Relaxed structures: Pm-3m KZnF3(110) on Cmc21 ZrGeTe4(010)

2 cells of KZnF3(110) on 1 of ZrGeTe4(010), with [001] along [100]; the film is strained by −1.0% and −2.8% in the plane and +1.9% along its normal. The learned potential PET-MAD placed the film on the substrate, for up to three pairs of terminations. DFT then relaxed up to 6 Å on each side of the interface, with the rest of the substrate held and the rest of the film rigid, and the same atoms of each slab alone.

The interface (42 F, 6 Ge, 14 K, 24 Te, 14 Zn and 6 Zr atoms), relaxed in r2SCAN+rVV10:
106
Lattice="3.9951 0 0 0 11.0912 0 0 0 60.48" pbc="T T F"
Te 0.006 10.726 7.72
Te 0.002 2.08 8.958
Te 1.993 8.044 9.315
Zr 1.999 0.023 9.841
Te 1.996 4.697 10.96
Ge 3.994 7.691 11.076
Ge 1.997 2.131 11.76
Te 0.003 10.258 11.879
Zr 0 5.552 12.985
Te 0 2.52 13.504
Te 1.998 7.613 13.836
Te 1.998 5.219 15.169
Te 1.998 10.764 15.762
Te 1.998 2.068 17.095
Te 0 8.065 17.428
Zr 0 0.006 17.946
Te 0 4.695 19.079
Ge 1.998 7.665 19.178
Ge 0 2.119 19.881
Te 1.998 10.241 19.98
Zr 1.998 5.552 21.113
Te 1.998 2.52 21.631
Te 0 7.613 21.964
Te 0 5.219 23.297
Te 0 10.764 23.89
Te 0 2.068 25.223
Te 1.998 8.065 25.555
Zr 1.997 0.009 26.077
Te 1.993 4.671 27.207
Ge 3.995 7.667 27.302
Ge 1.995 2.112 28.056
Te 3.995 10.239 28.101
Zr 3.991 5.557 29.217
Te 3.992 2.5 29.819
Te 1.996 7.628 30.025
Te 1.99 5.255 31.391
F 1.959 2.871 32.953
F 1.954 8.47 33.025
K 3.956 1.733 34.115
K 3.954 7.259 34.12
F 3.953 10.176 34.131
Zn 1.958 4.348 34.191
F 3.957 4.529 34.238
Zn 1.955 9.892 34.233
F 1.956 0.358 35.447
F 1.957 5.901 35.46
F 1.957 3.115 35.76
F 1.956 8.684 35.803
Zn 1.956 1.602 37.056
F 3.954 1.57 37.06
K 3.954 4.393 37.086
Zn 1.956 7.139 37.06
F 3.954 7.122 37.061
K 3.953 9.938 37.113
F 1.956 0.211 38.514
F 1.956 2.984 38.514
F 1.956 5.756 38.514
F 1.956 8.529 38.514
K 3.954 1.597 39.968
Zn 1.956 4.37 39.968
F 3.954 4.37 39.968
K 3.954 7.143 39.968
Zn 1.956 9.915 39.968
F 3.954 9.915 39.968
F 1.956 0.211 41.422
F 1.956 2.984 41.422
F 1.956 5.756 41.422
F 1.956 8.529 41.422
Zn 1.956 1.597 42.876
F 3.954 1.597 42.876
K 3.954 4.37 42.876
Zn 1.956 7.143 42.876
F 3.954 7.143 42.876
K 3.954 9.915 42.876
F 1.956 0.211 44.33
F 1.956 2.984 44.33
F 1.956 5.756 44.33
F 1.956 8.529 44.33
K 3.954 1.597 45.785
Zn 1.956 4.37 45.785
F 3.954 4.37 45.785
K 3.954 7.143 45.785
Zn 1.956 9.915 45.785
F 3.954 9.915 45.785
F 1.956 0.211 47.239
F 1.956 2.984 47.239
F 1.956 5.756 47.239
F 1.956 8.529 47.239
Zn 1.956 1.597 48.698
F 3.955 1.579 48.692
K 3.954 4.4 48.661
Zn 1.956 7.143 48.698
F 3.955 7.125 48.692
K 3.954 9.946 48.661
F 1.956 3.13 49.974
F 1.956 8.676 49.974
F 1.954 0.344 50.296
F 1.954 5.89 50.296
Zn 1.956 4.348 51.55
Zn 1.956 9.893 51.55
K 3.951 1.771 51.645
F 3.953 4.653 51.621
K 3.951 7.316 51.645
F 3.953 10.199 51.621
F 1.953 2.931 52.768
F 1.953 8.477 52.768

The strained slab of Pm-3m KZnF3(110) alone (42 F, 14 K and 14 Zn atoms), relaxed in r2SCAN+rVV10:
70
Lattice="3.9951 0 0 0 11.0912 0 0 0 33.6" pbc="T T F"
F 1.949 2.947 6.912
F 1.949 8.492 6.912
K 3.947 1.746 7.986
K 3.947 7.292 7.986
Zn 1.949 4.345 8.145
F 3.946 4.636 8.068
Zn 1.949 9.89 8.144
F 3.946 10.182 8.067
F 1.95 0.363 9.362
F 1.95 5.908 9.363
F 1.95 3.134 9.719
F 1.949 8.68 9.718
Zn 1.95 1.595 10.977
F 3.947 1.569 10.989
K 3.947 4.393 11.028
Zn 1.95 7.14 10.977
F 3.947 7.115 10.989
K 3.947 9.939 11.028
F 1.95 0.209 12.439
F 1.95 2.982 12.439
F 1.95 5.754 12.439
F 1.95 8.527 12.439
K 3.947 1.595 13.893
Zn 1.95 4.368 13.893
F 3.947 4.368 13.893
K 3.947 7.141 13.893
Zn 1.95 9.913 13.893
F 3.947 9.913 13.893
F 1.95 0.209 15.348
F 1.95 2.982 15.348
F 1.95 5.754 15.348
F 1.95 8.527 15.348
Zn 1.95 1.595 16.802
F 3.947 1.595 16.802
K 3.947 4.368 16.802
Zn 1.95 7.141 16.802
F 3.947 7.141 16.802
K 3.947 9.913 16.802
F 1.95 0.209 18.256
F 1.95 2.982 18.256
F 1.95 5.754 18.256
F 1.95 8.527 18.256
K 3.947 1.595 19.71
Zn 1.95 4.368 19.71
F 3.947 4.368 19.71
K 3.947 7.141 19.71
Zn 1.95 9.913 19.71
F 3.947 9.913 19.71
F 1.95 0.209 21.164
F 1.95 2.982 21.164
F 1.95 5.754 21.164
F 1.95 8.527 21.164
Zn 1.95 1.595 22.623
F 3.949 1.577 22.617
K 3.948 4.398 22.586
Zn 1.95 7.141 22.623
F 3.949 7.123 22.617
K 3.948 9.944 22.586
F 1.949 3.128 23.899
F 1.949 8.674 23.899
F 1.948 0.342 24.222
F 1.948 5.888 24.222
Zn 1.95 4.346 25.475
F 3.947 4.651 25.546
Zn 1.95 9.891 25.475
F 3.947 10.197 25.546
K 3.945 1.769 25.57
K 3.945 7.314 25.57
F 1.947 2.929 26.694
F 1.947 8.475 26.694
